Relaxed point defects in Ca3MoO6 (R-3)

Each is one defect in a periodic cell, named by the atoms that it adds and removes. Nearby atoms may have rearranged, and its site needn't be the most stable one. Unless it was free, the lattice is the bulk crystal's, which may come from another functional.

One Mo vacancy (Ca24Mo7O48, charge +3, atomic moments summing to 0.9 μB), loosely relaxed in HSE06:
79
Lattice="0 0 -10.9386 -9.3468 5.3964 -3.6462 9.3468 5.3964 -3.6462" pbc="T T T"
O 0.776 9.413 -17.258
Ca -1.461 8.941 -15.987
O -4.038 6.633 -15.378
O 5.297 6.612 -15.376
O 3.09 8.279 -15.34
O -8.279 5.183 -14.298
O -0.972 9.538 -13.832
O 7.835 5.793 -13.584
O -1.549 5.634 -13.502
O 0.522 3.932 -13.441
O 0.928 6.588 -13.44
Ca 5.433 5.932 -13.19
Ca -3.813 5.95 -13.207
Ca 2.322 8.406 -13.153
Ca -1.518 3.638 -12.359
Ca 2.287 5.044 -12.353
Ca -0.889 7.581 -12.343
Ca -6.829 4.992 -12.196
O -5.68 6.945 -12.12
O -3.169 7.883 -12.062
O 3.695 6.875 -12.028
O 5.68 3.982 -11.75
O 3.068 2.897 -11.687
O -3.723 3.99 -11.729
O 0.578 9.309 -11.687
O -0.98 4.156 -10.189
O 1.583 5.248 -10.169
O -7.746 5.165 -10.145
O -0.646 6.936 -10.104
O -4.135 6.619 -9.858
O 5.266 6.686 -9.82
O 3.172 8.336 -9.779
Ca -3.268 4.502 -9.566
Ca 6.142 4.557 -9.563
Ca 0.974 8.454 -9.617
Ca 2.461 3.205 -9.516
Mo 0 5.397 -9.118
Ca -6.143 6.238 -8.669
Ca 3.268 6.294 -8.669
Ca -2.46 7.592 -8.719
Ca -0.972 2.334 -8.624
O -3.171 2.46 -8.457
O -5.266 4.109 -8.416
O 4.135 4.178 -8.375
O 0.645 3.858 -8.133
O -1.582 5.549 -8.065
O 7.747 5.631 -8.089
O 0.979 6.64 -8.047
Mo -4.673 2.699 -7.296
Mo 4.674 2.7 -7.294
O -0.578 1.485 -6.549
O -5.683 6.811 -6.482
O 3.722 6.806 -6.506
O -3.07 7.898 -6.548
O 3.169 2.912 -6.172
O -3.693 3.92 -6.208
O 5.68 3.852 -6.115
Ca 6.832 5.805 -6.034
Ca 0.888 3.213 -5.894
Ca -2.287 5.751 -5.882
Ca 1.518 7.154 -5.876
Mo 0 0.002 -5.471
Ca -2.322 2.389 -5.081
Ca 3.813 4.845 -5.028
Ca -5.429 4.862 -5.047
O -0.927 4.207 -4.795
O -0.522 6.864 -4.794
O 1.548 5.161 -4.734
O -7.835 4.994 -4.646
O 0.971 1.258 -4.402
O 8.265 5.609 -3.944
Mo 0 5.397 -3.648
O -3.093 2.517 -2.895
O -5.3 4.186 -2.859
O 4.039 4.161 -2.858
Ca 1.459 1.856 -2.246
Mo -4.675 2.7 -1.825
Mo 4.673 2.699 -1.825
O -0.771 1.383 -0.972

One Mo vacancy (Ca24Mo7O48, charge +2), loosely relaxed in HSE06:
79
Lattice="0 0 -10.9386 -9.3468 5.3964 -3.6462 9.3468 5.3964 -3.6462" pbc="T T T"
Ca -1.529 8.934 -15.967
O 2.995 8.328 -15.458
O -4.068 6.611 -15.388
O 5.259 6.634 -15.32
O -1.008 9.559 -13.839
O -1.559 5.655 -13.513
O 0.935 6.58 -13.458
O 0.494 3.925 -13.418
O 7.959 5.656 -13.284
Ca -3.848 5.957 -13.221
Ca 2.355 8.428 -13.228
Ca 5.527 5.938 -13.149
Ca -0.894 7.603 -12.382
Ca -1.531 3.739 -12.316
Ca -6.983 5.106 -12.33
Ca 2.313 5.052 -12.333
O -5.659 6.886 -12.08
O 3.712 6.876 -12.055
O -3.168 7.881 -12.078
O 0.618 9.271 -11.8
O 3.08 2.9 -11.704
O -3.758 3.996 -11.71
O 5.676 3.967 -11.72
O -0.457 1.051 -10.394
O -7.774 5.195 -10.205
O 1.588 5.171 -10.163
O -0.617 6.838 -10.206
O -0.992 4.115 -10.15
O -4.091 6.671 -9.83
O 5.275 6.67 -9.822
O 3.18 8.293 -9.786
Ca 0.937 8.472 -9.711
O 0.769 1.155 -9.649
Ca 2.314 3.063 -9.517
Ca -3.245 4.554 -9.52
Ca 6.129 4.558 -9.53
Mo -0.001 5.395 -9.118
Ca -6.129 6.235 -8.708
Ca 3.244 6.237 -8.716
Ca -2.313 7.724 -8.718
O -0.769 9.617 -8.569
Ca -0.939 2.316 -8.527
O -3.182 2.501 -8.445
O -5.275 4.123 -8.41
O 4.091 4.121 -8.407
O -1.589 5.618 -8.071
O 0.99 6.672 -8.085
O 0.617 3.948 -8.032
O 7.778 5.596 -8.025
O 0.469 9.742 -7.844
Mo -4.674 2.699 -7.292
Mo 4.675 2.699 -7.295
O -5.675 6.83 -6.519
O 3.758 6.797 -6.526
O -3.081 7.892 -6.532
O -0.623 1.52 -6.436
O 3.17 2.914 -6.16
O -3.714 3.917 -6.175
O 5.661 3.907 -6.154
Ca 0.892 3.189 -5.858
Ca -2.316 5.742 -5.901
Ca 6.991 5.683 -5.894
Ca 1.533 7.059 -5.92
Mo 0 0 -5.471
Ca -5.533 4.859 -5.087
Ca -2.356 2.364 -5.003
Ca 3.847 4.837 -5.014
O -7.973 5.145 -4.974
O -0.935 4.214 -4.778
O -0.493 6.869 -4.819
O 1.556 5.14 -4.726
O 1.009 1.238 -4.401
Mo 0 5.398 -3.649
O -5.26 4.157 -2.916
O -2.991 2.462 -2.773
O 4.063 4.184 -2.846
Ca 1.53 1.865 -2.276
Mo -4.673 2.697 -1.826
Mo 4.674 2.699 -1.826

One Mo vacancy (Ca24Mo7O48, charge +1, atomic moments summing to 0.8 μB), loosely relaxed in HSE06:
79
Lattice="0 0 -10.9386 -9.3468 5.3964 -3.6462 9.3468 5.3964 -3.6462" pbc="T T T"
Mo -4.699 8.076 -16.372
Ca -1.554 8.863 -15.913
O 2.94 8.411 -15.494
O -3.984 6.602 -15.368
O 5.173 6.694 -15.353
Mo 0.039 5.327 -14.519
O -5.284 4.286 -13.81
O -0.997 9.483 -13.831
O 7.782 5.486 -13.631
O -1.522 5.614 -13.476
O 0.978 6.582 -13.465
O 0.548 3.929 -13.362
Ca 2.352 8.481 -13.26
Ca 5.503 5.881 -13.235
Ca -3.788 5.959 -13.187
Mo -4.76 2.777 -12.767
Ca -7.075 5.266 -12.475
Ca -1.564 3.557 -12.382
Ca 2.344 5.065 -12.32
Ca -0.845 7.597 -12.347
O 3.738 6.899 -12.124
O -5.546 6.914 -12.004
O -3.117 7.877 -11.985
O 0.654 9.28 -11.766
O -3.733 3.981 -11.705
O 5.681 3.974 -11.717
O 3.208 3.048 -11.545
Mo -4.632 8.075 -10.874
O -0.953 4.192 -10.228
O -7.768 5.206 -10.228
O 1.593 5.262 -10.166
O -0.644 6.987 -10.1
O 1.208 1.503 -9.914
O 5.285 6.659 -9.876
O 3.237 8.308 -9.816
O -4.1 6.666 -9.7
Ca 1.021 8.442 -9.697
Ca 6.165 4.537 -9.529
Ca -3.203 4.55 -9.533
Ca 2.444 3.195 -9.379
Mo 0 5.396 -9.104
Ca -0.695 2.108 -8.933
Ca 3.291 6.299 -8.688
Ca -2.38 7.692 -8.671
O -3.108 2.442 -8.498
Ca -6.153 6.283 -8.527
O -5.239 4.134 -8.426
O 4.198 4.203 -8.245
O 0.58 3.964 -8.053
O -1.584 5.622 -8.074
O 7.732 5.624 -8.107
O 1.011 6.665 -8.071
Mo -4.6 2.671 -7.381
O 1.106 9.43 -7.177
O -0.578 1.456 -6.616
O 3.686 6.84 -6.525
O -3.105 7.849 -6.518
O -3.63 3.907 -6.262
O -5.847 6.782 -6.247
O 3.151 2.887 -6.128
Ca 6.774 5.845 -6.055
O 5.69 3.88 -6.023
Ca 0.874 3.179 -5.882
Ca -2.24 5.724 -5.878
Ca 1.475 7.112 -5.899
Mo 0.032 0.037 -5.507
Ca -2.306 2.359 -5.128
Ca -5.347 4.797 -5.074
Ca 3.801 4.85 -5.048
O -0.512 6.835 -4.794
O -0.908 4.161 -4.748
O 1.547 5.131 -4.74
O -7.748 4.727 -4.537
O 0.921 1.217 -4.427
O 8.14 5.393 -4.07
O -3.18 2.561 -2.947
O 4.078 4.109 -2.886
Ca 1.405 1.727 -1.249
O -0.934 1.287 -0.989

One Mo vacancy (Ca24Mo7O48), loosely relaxed in HSE06:
79
Lattice="0 0 -10.9386 -9.3468 5.3964 -3.6462 9.3468 5.3964 -3.6462" pbc="T T T"
Mo -4.705 8.066 -16.373
Ca -1.52 8.9 -15.952
O 3.003 8.402 -15.471
O -3.996 6.597 -15.362
O 5.195 6.662 -15.364
Mo 0.05 5.378 -14.555
O -5.209 4.266 -13.806
O -0.987 9.461 -13.822
O 7.754 5.519 -13.646
O -1.512 5.656 -13.482
O 0.982 6.609 -13.459
O 0.553 3.968 -13.408
Ca 5.488 5.883 -13.235
Ca -3.769 5.958 -13.182
Ca 2.348 8.483 -13.248
Mo -4.73 2.771 -12.764
Ca -7.131 5.207 -12.643
Ca -1.532 3.583 -12.416
Ca 2.333 5.042 -12.339
Ca -0.82 7.604 -12.294
O 3.729 6.884 -12.127
O -5.555 6.9 -12.022
O -3.111 7.87 -11.976
O -3.687 3.968 -11.706
O 5.705 3.984 -11.737
O 0.65 9.324 -11.709
O 3.22 3.02 -11.541
Mo 4.723 8.062 -11.013
Mo -4.652 8.06 -10.894
O -7.794 5.181 -10.251
O -0.972 4.214 -10.247
O 1.571 5.219 -10.19
O -0.625 7.029 -10.044
O 1.162 1.558 -9.86
O 5.281 6.648 -9.874
O 3.215 8.274 -9.84
O -4.12 6.653 -9.715
Ca -3.211 4.532 -9.535
Ca 6.172 4.521 -9.546
Ca 1.012 8.544 -9.466
Ca 2.423 3.198 -9.365
Mo -9.309 5.415 -9.143
Mo -0.007 5.4 -9.115
Ca -0.727 2.124 -8.892
Ca 3.288 6.279 -8.7
Ca -2.412 7.672 -8.667
Ca -6.17 6.276 -8.553
O -3.126 2.439 -8.498
O -5.247 4.128 -8.43
O 4.199 4.193 -8.269
O 0.546 3.958 -8.051
O -1.61 5.608 -8.079
O 7.72 5.611 -8.114
O 1.047 6.587 -8.079
O 1.187 9.272 -7.098
O -0.607 1.46 -6.597
O 3.712 6.844 -6.54
O -3.091 7.852 -6.516
O -3.652 3.894 -6.256
O -5.798 6.788 -6.296
O 3.138 2.894 -6.147
Ca 6.777 5.826 -6.051
O 5.67 3.863 -6.029
Ca 1.491 7.229 -5.973
Ca 0.851 3.185 -5.884
Ca -2.259 5.73 -5.876
Ca -2.306 2.351 -5.124
Ca -5.398 4.78 -5.057
Ca 3.792 4.862 -5.056
O -0.922 4.185 -4.752
O 1.545 5.171 -4.765
O -0.507 6.858 -4.816
O 0.928 1.242 -4.462
O -7.643 4.811 -4.456
O 8.173 5.418 -4.067
O -3.135 2.541 -2.938
O 4.065 4.113 -2.883
Ca 1.367 1.619 -1.162
O -0.972 1.328 -1.009

One Mo vacancy (Ca24Mo7O48, charge -1, atomic moments summing to 0.8 μB), loosely relaxed in HSE06:
79
Lattice="0 0 -10.9386 -9.3468 5.3964 -3.6462 9.3468 5.3964 -3.6462" pbc="T T T"
Ca -1.299 8.954 -16.125
O 3.05 8.365 -15.47
O -3.998 6.64 -15.373
Mo -0.034 5.324 -14.505
O 7.73 5.699 -13.753
O -0.955 9.481 -13.846
O 0.949 6.586 -13.427
O 0.527 3.887 -13.342
O -1.518 5.566 -13.338
Ca 5.486 5.938 -13.25
Ca 2.313 8.471 -13.263
Ca -7.271 4.923 -13.16
Ca -3.781 5.881 -13.2
Mo 4.73 2.733 -12.766
Mo 0.041 10.751 -12.801
Ca 2.32 5.036 -12.382
Ca -1.518 3.491 -12.319
Ca -0.79 7.57 -12.182
O -5.586 6.896 -12.13
O 3.68 6.894 -12.119
O -3.103 7.846 -12.041
O 5.757 4.025 -11.81
O 3.199 2.969 -11.674
O -3.712 3.923 -11.712
O 0.618 9.356 -11.722
Mo -4.681 8.033 -10.998
Mo 4.614 8.067 -10.953
O -0.998 4.239 -10.205
O -7.815 5.205 -10.241
O 1.55 5.206 -10.199
O 5.237 6.628 -9.881
O -0.561 7.1 -9.905
O -4.131 6.608 -9.833
O 3.169 8.286 -9.793
O 0.985 1.483 -9.651
Ca 6.199 4.506 -9.598
Ca 2.412 3.162 -9.525
Ca -3.257 4.498 -9.531
Mo 0.009 5.429 -9.09
Ca -0.921 2.22 -8.707
Ca -6.172 6.242 -8.709
Ca 3.254 6.255 -8.692
Ca -2.471 7.636 -8.693
Ca 0.896 8.794 -8.696
O -3.188 2.448 -8.496
O -5.306 4.12 -8.435
O 4.169 4.15 -8.403
O 0.567 3.922 -8.059
O -1.625 5.577 -8.067
O 7.698 5.589 -8.128
O 1.076 6.508 -7.976
O -5.585 6.905 -6.562
O -0.637 1.503 -6.545
O 3.694 6.766 -6.53
O -2.998 7.879 -6.536
O 0.513 8.869 -6.437
O -3.664 3.882 -6.283
O 3.139 2.882 -6.227
O 5.654 3.833 -6.115
Ca 6.822 5.781 -6.052
Ca 0.846 3.158 -5.868
Ca -2.281 5.726 -5.889
Ca 1.463 7.048 -5.794
Mo 4.626 8.107 -5.496
Ca -5.41 4.921 -5.162
Ca -2.345 2.322 -5.108
Ca 3.816 4.803 -5.065
O -0.967 4.137 -4.715
O -0.601 6.727 -4.674
O 1.535 5.046 -4.636
O -7.446 5.266 -4.631
O 5.235 6.597 -4.472
O 0.972 1.256 -4.413
O 8.244 5.456 -4.118
O -5.176 4.141 -2.99
O -3.096 2.488 -2.921
O 4.089 4.196 -2.888
Ca 1.461 1.689 -2.096
O -0.798 1.283 -1.144

One Mo vacancy (Ca24Mo7O48, charge -2), loosely relaxed in HSE06:
79
Lattice="0 0 -10.9386 -9.3468 5.3964 -3.6462 9.3468 5.3964 -3.6462" pbc="T T T"
Mo -4.606 8.121 -16.39
Mo 4.558 8.145 -16.438
Ca -1.302 8.939 -16.108
O 2.987 8.35 -15.49
O 5.19 6.635 -15.402
O -3.981 6.623 -15.35
Mo -0.012 5.323 -14.486
O -0.925 9.438 -13.803
O 7.725 5.667 -13.743
Ca -7.48 5.03 -13.465
O -1.536 5.578 -13.362
O 0.963 6.578 -13.409
O 0.524 3.913 -13.311
Ca 5.506 5.924 -13.264
Ca 2.324 8.48 -13.264
Ca -3.819 5.89 -13.181
Ca 2.354 5.032 -12.357
Ca -1.577 3.515 -12.348
O 3.714 6.891 -12.158
Ca -0.8 7.583 -12.223
O -5.561 6.901 -12.052
O -3.098 7.832 -11.997
O 5.804 4.042 -11.813
O -3.755 3.947 -11.708
O 3.287 3.016 -11.584
O 0.594 9.338 -11.628
Mo 4.68 8.042 -10.994
Mo -4.663 8.029 -10.938
O -1.007 4.237 -10.217
O 1.56 5.176 -10.206
O -7.776 5.194 -10.114
O 1.04 1.649 -10.039
O -0.578 7.054 -9.957
O 5.274 6.608 -9.903
O 3.217 8.236 -9.829
O -4.116 6.631 -9.743
Ca 6.221 4.48 -9.604
Ca -3.229 4.522 -9.51
Ca 2.399 3.131 -9.422
Mo -9.292 5.374 -9.084
Mo 0.015 5.41 -9.106
Ca 0.951 8.701 -9.011
Ca -0.743 2.142 -8.858
Ca 3.291 6.236 -8.708
Ca -6.194 6.261 -8.619
Ca -2.409 7.672 -8.645
O -3.146 2.439 -8.513
O -5.28 4.124 -8.419
O 4.218 4.161 -8.326
O 7.664 5.588 -8.124
O 0.548 3.938 -8.039
O -1.6 5.605 -8.049
O 1.115 6.509 -8.047
O -0.612 1.458 -6.569
O 0.4 8.829 -6.57
O 3.684 6.776 -6.542
O -5.562 6.921 -6.503
O -2.983 7.864 -6.504
O -3.621 3.868 -6.3
O 3.128 2.885 -6.181
Ca 6.729 5.806 -6.087
O 5.654 3.836 -6.038
Ca 0.831 3.146 -5.865
Ca -2.251 5.723 -5.868
Ca 1.417 7.073 -5.865
Ca -5.361 4.89 -5.21
Ca -2.32 2.313 -5.128
Ca 3.79 4.821 -5.043
O -7.409 5.118 -4.795
O -0.953 4.13 -4.703
O 1.528 5.06 -4.653
O -0.584 6.735 -4.66
O 0.907 1.266 -4.387
O 8.218 5.451 -4.13
O -5.24 4.179 -2.981
O -3.153 2.527 -2.949
O 4.096 4.193 -2.874
Ca 1.354 1.735 -1.464
O -0.965 1.299 -1.191

One Mo vacancy (Ca24Mo7O48, charge -3, atomic moments summing to 0.9 μB), loosely relaxed in HSE06:
79
Lattice="0 0 -10.9386 -9.3468 5.3964 -3.6462 9.3468 5.3964 -3.6462" pbc="T T T"
Mo -4.601 8.104 -16.373
Ca -1.298 8.998 -16.104
O 5.262 6.637 -15.396
O 3.042 8.252 -15.391
O -3.977 6.579 -15.341
Mo -0.028 5.327 -14.464
O -0.919 9.428 -13.765
Ca -7.588 5.147 -13.477
O 0.949 6.584 -13.378
O 0.537 3.9 -13.312
O -1.537 5.539 -13.33
O 7.746 5.606 -13.257
Ca -3.821 5.877 -13.158
Ca 5.625 5.902 -13.247
Ca 2.309 8.48 -13.213
Mo -4.775 2.756 -12.746
Ca 2.363 5.039 -12.37
Ca -1.527 3.42 -12.334
Ca -0.807 7.587 -12.188
O -5.612 6.92 -12.081
O 3.728 6.882 -12.149
O -3.119 7.829 -11.998
O -3.714 3.945 -11.69
O 5.751 3.934 -11.724
O 3.256 3.015 -11.614
O 0.596 9.353 -11.616
Mo -4.709 8.037 -10.956
Mo 4.677 8.047 -11.002
O 0.971 1.761 -10.177
O -1.012 4.282 -10.233
O 1.556 5.224 -10.212
O -7.785 5.188 -10.129
O 5.277 6.609 -9.902
O -0.6 7.095 -9.937
O -4.137 6.636 -9.768
O 3.226 8.257 -9.832
Ca 6.222 4.485 -9.59
Ca 2.359 3.167 -9.484
Ca -3.224 4.546 -9.498
Mo -9.292 5.376 -9.077
Mo 0.003 5.432 -9.101
Ca 0.824 8.808 -8.887
Ca -0.782 2.08 -8.842
Ca 3.267 6.273 -8.71
Ca -2.439 7.72 -8.66
Ca -6.19 6.257 -8.607
O -3.157 2.504 -8.499
O -5.295 4.136 -8.427
O 4.19 4.172 -8.345
O 7.653 5.6 -8.159
O -1.622 5.636 -8.051
O 0.532 3.974 -8.035
O 1.097 6.539 -8.035
O -0.58 1.49 -6.53
O 3.72 6.765 -6.528
O -5.598 6.885 -6.478
O -3.003 7.854 -6.508
O 0.465 8.824 -6.532
O -3.615 3.877 -6.282
O 3.104 2.886 -6.178
Ca 6.632 5.803 -6.169
O 5.592 3.833 -6.061
Ca -2.256 5.731 -5.872
Ca 0.834 3.161 -5.847
Ca 1.453 7.071 -5.84
Ca -5.346 4.85 -5.155
Ca -2.317 2.33 -5.135
Ca 3.796 4.83 -5.006
O 8.343 5.217 -4.773
O -0.949 4.136 -4.698
O -7.376 5.137 -4.743
O 1.541 5.062 -4.621
O -0.578 6.725 -4.638
O 0.94 1.26 -4.361
O -3.154 2.575 -2.956
O -5.288 4.186 -2.891
O 4.131 4.181 -2.866
Ca 1.464 1.731 -1.652
O -0.794 1.105 -1.582

One Mo vacancy (Ca24Mo7O48, charge -4), relaxed in HSE06:
79
Lattice="0 0 -10.9386 -9.3468 5.3964 -3.6462 9.3468 5.3964 -3.6462" pbc="T T T"
Mo -4.641 8.076 -16.388
Mo 4.586 8.141 -16.394
Ca -1.313 8.999 -16.082
O -3.974 6.552 -15.358
O 5.255 6.636 -15.387
O 3.029 8.273 -15.414
Mo -0.043 5.321 -14.457
O -0.897 9.418 -13.74
Ca -7.559 5.131 -13.413
O 0.946 6.577 -13.376
O 0.532 3.88 -13.331
O -1.522 5.524 -13.306
Ca -3.797 5.867 -13.163
Ca 5.612 5.904 -13.209
Ca 2.307 8.485 -13.233
O 7.627 5.609 -12.858
Ca 2.352 5.011 -12.38
Ca -1.5 3.315 -12.307
Ca -0.788 7.592 -12.171
O -5.574 6.912 -12.081
O 3.713 6.887 -12.139
O -3.1 7.853 -12.018
O 3.152 2.943 -11.7
O 5.639 3.845 -11.652
O -3.699 3.928 -11.681
O 0.643 9.362 -11.637
Mo -4.687 8.06 -10.971
Mo 4.676 8.077 -11.022
O -0.989 4.296 -10.232
O -7.79 5.207 -10.155
O 1.574 5.218 -10.209
O 0.964 1.706 -9.961
O -0.586 7.097 -9.954
O 5.28 6.63 -9.919
O -4.105 6.679 -9.771
O 3.229 8.291 -9.842
Ca 6.236 4.516 -9.608
Ca 2.365 3.143 -9.517
Ca -3.197 4.599 -9.513
Mo -9.291 5.373 -9.08
Mo 0.011 5.444 -9.093
Ca 0.799 8.877 -8.873
Ca -0.805 2.056 -8.756
Ca 3.259 6.289 -8.737
Ca -2.373 7.835 -8.659
Ca -6.172 6.263 -8.648
O -3.187 2.567 -8.518
O -5.301 4.152 -8.458
O 4.199 4.176 -8.38
O 7.666 5.617 -8.192
O -1.624 5.692 -8.062
O 1.112 6.573 -8.051
O 0.519 4.035 -7.985
O -0.551 1.524 -6.47
O -5.596 6.822 -6.507
O 3.715 6.766 -6.534
O -3.032 7.878 -6.52
O 0.446 8.829 -6.495
O -3.611 3.89 -6.288
O 3.109 2.901 -6.204
Ca 6.676 5.799 -6.186
O 5.573 3.863 -6.082
Ca -2.268 5.751 -5.893
Ca 0.856 3.166 -5.822
Ca 1.441 7.077 -5.85
O 8.408 5.01 -5.157
Ca -2.321 2.346 -5.138
Ca -5.341 4.842 -5.136
Ca 3.796 4.846 -5.015
O -0.955 4.143 -4.707
O -7.343 5.155 -4.682
O 1.543 5.07 -4.612
O -0.593 6.713 -4.631
O 0.989 1.248 -4.335
O -3.163 2.576 -2.969
O -5.261 4.188 -2.881
O 4.125 4.167 -2.879
Ca 1.391 1.622 -1.854
O -0.842 1.087 -1.526

One Mo vacancy (Ca24Mo7O48, charge -6), relaxed in HSE06:
79
Lattice="0 0 -10.9386 -9.3468 5.3964 -3.6462 9.3468 5.3964 -3.6462" pbc="T T T"
O 0.716 9.056 -16.809
Ca -1.317 9.102 -16.261
O 5.263 6.598 -15.387
O -4.059 6.589 -15.335
O 3.172 8.264 -15.304
O -0.967 9.509 -13.81
O -1.531 5.677 -13.468
O 0.963 6.659 -13.493
O 0.605 4.056 -13.443
O 7.484 5.653 -13.172
Ca -3.81 5.901 -13.165
Ca 5.474 5.936 -13.183
Ca 2.326 8.49 -13.212
Ca -7.217 5.099 -12.59
Ca 2.332 5.048 -12.365
Ca -1.468 3.623 -12.343
Ca -0.83 7.625 -12.315
O -5.533 6.898 -12.084
O 3.665 6.91 -12.061
O -3.098 7.889 -12.037
O 3.082 2.934 -11.741
O 5.572 3.919 -11.664
O -3.675 3.986 -11.689
O 0.627 9.312 -11.721
O -7.75 5.2 -10.16
O 1.611 5.174 -10.195
O -0.609 6.784 -10.22
O -1.002 4.135 -10.138
O -4.152 6.63 -9.817
O 5.285 6.628 -9.844
O 3.208 8.24 -9.794
Ca 6.19 4.531 -9.571
O 1.15 1.481 -9.507
Ca 2.399 3.081 -9.538
Ca -3.207 4.542 -9.519
Ca 0.805 8.803 -9.283
Mo -0.001 5.396 -9.118
Mo 9.345 5.395 -9.118
Ca -0.808 1.989 -8.953
Ca 3.207 6.248 -8.715
Ca -6.19 6.26 -8.666
Ca -2.401 7.707 -8.699
O -1.148 9.306 -8.704
O -3.209 2.551 -8.436
O -5.285 4.164 -8.388
O 4.151 4.16 -8.42
O 7.752 5.588 -8.07
O 1.001 6.656 -8.097
O 0.607 4.011 -8.015
O -1.613 5.616 -8.04
Mo -4.674 2.698 -7.292
Mo 4.674 2.698 -7.295
O -5.571 6.879 -6.577
O -0.633 1.478 -6.515
O 3.676 6.807 -6.546
O -3.082 7.856 -6.495
O 3.099 2.904 -6.2
O -3.668 3.882 -6.168
O 5.536 3.893 -6.153
Ca 0.829 3.165 -5.924
Ca -2.333 5.745 -5.87
Ca 1.47 7.171 -5.894
Ca 7.223 5.691 -5.623
Ca 3.811 4.89 -5.071
O -7.487 5.145 -5.089
Ca -2.326 2.3 -5.018
Ca -5.478 4.858 -5.05
O 1.53 5.116 -4.772
O -0.604 6.739 -4.795
O -0.963 4.134 -4.745
O 0.966 1.286 -4.432
Mo 0 5.397 -3.65
O -3.169 2.528 -2.927
O 4.056 4.206 -2.901
O -5.266 4.194 -2.847
Ca 1.32 1.697 -1.997
Mo -4.673 2.698 -1.825
Mo 4.673 2.699 -1.826
O -0.708 1.74 -1.429

One Mo vacancy (Ca24Mo7O48, charge -5, atomic moments summing to 0.8 μB), loosely relaxed in HSE06:
79
Lattice="0 0 -10.9386 -9.3468 5.3964 -3.6462 9.3468 5.3964 -3.6462" pbc="T T T"
O 0.66 9.055 -16.845
Ca -1.343 9.067 -16.161
O 5.254 6.607 -15.394
O -4.062 6.58 -15.341
O 3.154 8.282 -15.325
O -0.973 9.496 -13.788
O 0.598 4.03 -13.452
O -1.525 5.671 -13.471
O 0.967 6.642 -13.492
O 7.494 5.592 -13.228
Ca -3.8 5.899 -13.182
Ca 5.479 5.91 -13.201
Ca 2.328 8.479 -13.216
Mo -4.695 2.716 -12.77
Ca -7.247 5.088 -12.628
Ca -1.476 3.622 -12.369
Ca 2.331 5.039 -12.383
Ca -0.825 7.603 -12.308
O -5.515 6.886 -12.055
O 3.678 6.898 -12.077
O -3.101 7.88 -12.04
O 3.072 2.932 -11.736
O -3.682 3.987 -11.704
O 0.633 9.299 -11.717
O 5.565 3.899 -11.648
Mo 4.689 8.083 -10.962
Mo -4.662 8.084 -10.939
O -0.994 4.213 -10.182
O -7.757 5.194 -10.161
O 1.581 5.202 -10.209
O -0.656 6.92 -10.134
O 5.288 6.624 -9.856
O -4.132 6.642 -9.774
O 3.207 8.239 -9.819
Ca 6.192 4.53 -9.552
O 1.166 1.515 -9.485
Ca 2.415 3.111 -9.535
Ca -3.214 4.543 -9.536
Ca 0.909 8.745 -9.388
Mo -9.343 5.397 -9.127
Mo -0.004 5.419 -9.116
Ca -0.827 1.965 -9.03
Ca -6.184 6.255 -8.655
Ca 3.227 6.261 -8.716
Ca -2.418 7.686 -8.653
O -3.197 2.538 -8.46
O -1.087 9.408 -8.548
O -5.277 4.153 -8.405
O 4.159 4.167 -8.381
O 7.751 5.596 -8.054
O 1.023 6.686 -8.117
O 0.571 4.059 -8.005
O -1.635 5.627 -8.047
O 3.676 6.813 -6.55
O -5.591 6.857 -6.554
O -0.628 1.459 -6.529
O -3.084 7.849 -6.496
O 3.126 2.912 -6.191
O -3.67 3.875 -6.186
O 5.62 3.87 -6.127
Ca 0.836 3.16 -5.922
Ca -2.333 5.73 -5.866
Ca 1.455 7.173 -5.908
Ca 7.129 5.81 -5.706
Mo -4.683 8.087 -5.464
Ca -5.484 4.858 -5.073
Ca 3.827 4.887 -5.08
O -7.518 5.103 -5.064
Ca -2.328 2.305 -5.038
O -0.954 4.122 -4.755
O 1.539 5.115 -4.777
O -0.605 6.727 -4.793
O 0.964 1.276 -4.427
Mo 0.009 5.385 -3.659
O -3.164 2.515 -2.932
O -5.266 4.194 -2.868
O 4.061 4.185 -2.906
Ca 1.299 1.674 -1.973
O -0.74 1.712 -1.37
